Relaxed crystal structures

SrNi(SeO4)2 (R-3), relaxed in r2SCAN+U:
{"group": "R-3", "cell": {"a": 4.925, "c": 21.698}, "sites": [["Sr", "3a", 0, 0, 0], ["Ni", "3b", 0, 0, 0.5], ["Se", "6c", 0, 0, 0.244], ["O", "6c", 0, 0, 0.32], ["O", "18f", 0.0027, 0.3238, 0.2235]]}

SrNi2O4 (P-1), relaxed in r2SCAN+U:
{"group": "P-1", "cell": {"a": 4.981, "b": 5.922, "c": 5.97, "alpha": 82.37, "beta": 105.66, "gamma": 90.56}, "sites": [["Sr", "2i", 0.7156, 0.2576, 0.5018], ["Ni", "1a", 0, 0, 0], ["Ni", "1c", 0, 0.5, 0], ["Ni", "2i", 0.4972, 0.2492, 0.9876], ["O", "2i", 0.3825, 0.0116, 0.1835], ["O", "2i", 0.3787, 0.5054, 0.1895], ["O", "2i", 0.8754, 0.1996, 0.1668], ["O", "2i", 0.1248, 0.3077, 0.816]]}

SrNi3O6 (C2/m), relaxed in r2SCAN+U:
{"group": "C2/m", "cell": {"a": 5.027, "b": 8.32, "c": 5.99, "beta": 105.5}, "sites": [["Sr", "2d", 0, 0.5, 0.5], ["Ni", "2a", 0, 0, 0], ["Ni", "4g", 0, 0.3306, 0], ["O", "4i", 0.7239, 0, 0.1634], ["O", "8j", 0.7013, 0.3353, 0.1794]]}

SrNi2O4 (P21/m), relaxed in r2SCAN+U:
{"group": "P2_1/m", "cell": {"a": 4.98, "b": 11.416, "c": 5.922, "beta": 90.42}, "sites": [["Sr", "2e", 0.5391, 0.25, 0.2999], ["Sr", "2e", 0.1244, 0.25, 0.7921], ["Ni", "2a", 0, 0, 0], ["Ni", "2c", 0, 0, 0.5], ["Ni", "4f", 0.5008, 0.9938, 0.2477], ["O", "4f", 0.3237, 0.0924, 0.0338], ["O", "4f", 0.3199, 0.0949, 0.5288], ["O", "4f", 0.8217, 0.0829, 0.2231], ["O", "4f", 0.8177, 0.0906, 0.719]]}

SrNi2O4 (P21/m), relaxed in r2SCAN+U:
{"group": "P2_1/m", "cell": {"a": 5.122, "b": 5.772, "c": 5.952, "beta": 106.56}, "sites": [["Sr", "2e", 0.6913, 0.25, 0.4932], ["Ni", "2a", 0, 0, 0], ["Ni", "2e", 0.4933, 0.25, 0.9833], ["O", "4f", 0.3687, 0.0032, 0.19], ["O", "2e", 0.9054, 0.25, 0.1673], ["O", "2e", 0.0926, 0.25, 0.8285]]}

SrNi2O4 (P21/m), relaxed in r2SCAN+U:
{"group": "P2_1/m", "cell": {"a": 5.556, "b": 4.239, "c": 7.111, "beta": 101.19}, "sites": [["Sr", "2e", 0.2287, 0.25, 0.4146], ["Ni", "2e", 0.3478, 0.25, 0.8832], ["Ni", "2e", 0.8463, 0.25, 0.8923], ["O", "2e", 0.0419, 0.25, 0.7012], ["O", "2e", 0.1444, 0.25, 0.0679], ["O", "2e", 0.5591, 0.25, 0.7002], ["O", "2e", 0.6395, 0.25, 0.0705]]}

Sr4Ni2O7 (Cmce), relaxed in r2SCAN+U:
{"group": "Cmce", "cell": {"a": 12.503, "b": 5.421, "c": 10.575}, "sites": [["Sr", "16g", 0.146, 0.2787, 0.3728], ["Ni", "8f", 0, 0.2503, 0.129], ["O", "4a", 0, 0, 0], ["O", "8f", 0, 0.0341, 0.2771], ["O", "16g", 0.1543, 0.271, 0.1191]]}

Sr4Ni2O7 (P21/c), relaxed in r2SCAN+U:
{"group": "P2_1/c", "cell": {"a": 6.801, "b": 10.694, "c": 10.709, "beta": 113.23}, "sites": [["Sr", "4e", 0.2769, 0.0017, 0.0684], ["Sr", "4e", 0.3048, 0.5021, 0.0772], ["Sr", "4e", 0.2923, 0.2571, 0.3132], ["Sr", "4e", 0.7088, 0.2563, 0.1674], ["Ni", "4e", 0.0011, 0.2499, 0.0024], ["Ni", "4e", -0.0035, -0.004, 0.249], ["O", "4e", -0.0016, 0.1285, 0.1387], ["O", "4e", 0.0019, 0.1427, 0.8685], ["O", "4e", 0.0017, 0.3947, 0.1053], ["O", "4e", 0.3098, 0.2576, 0.0684], ["O", "4e", 0.6916, 0.2553, 0.9135], ["O", "4e", 0.3026, 0.0075, 0.3327], ["O", "4e", 0.684, 0.0069, 0.1768]]}

Sr4Ni2O7 (C2/m), relaxed in r2SCAN+U:
{"group": "C2/m", "cell": {"a": 13.025, "b": 3.712, "c": 7.755, "beta": 107.38}, "sites": [["Sr", "4i", 0.647, 0, 0.3126], ["Sr", "4i", 0.6428, 0, 0.8315], ["Ni", "2a", 0, 0, 0], ["Ni", "2c", 0, 0, 0.5], ["O", "2b", 0, 0.5, 0], ["O", "4i", 0.0019, 0, 0.2715], ["O", "4i", 0.1582, 0, 0.078], ["O", "4i", 0.153, 0, 0.5787]]}
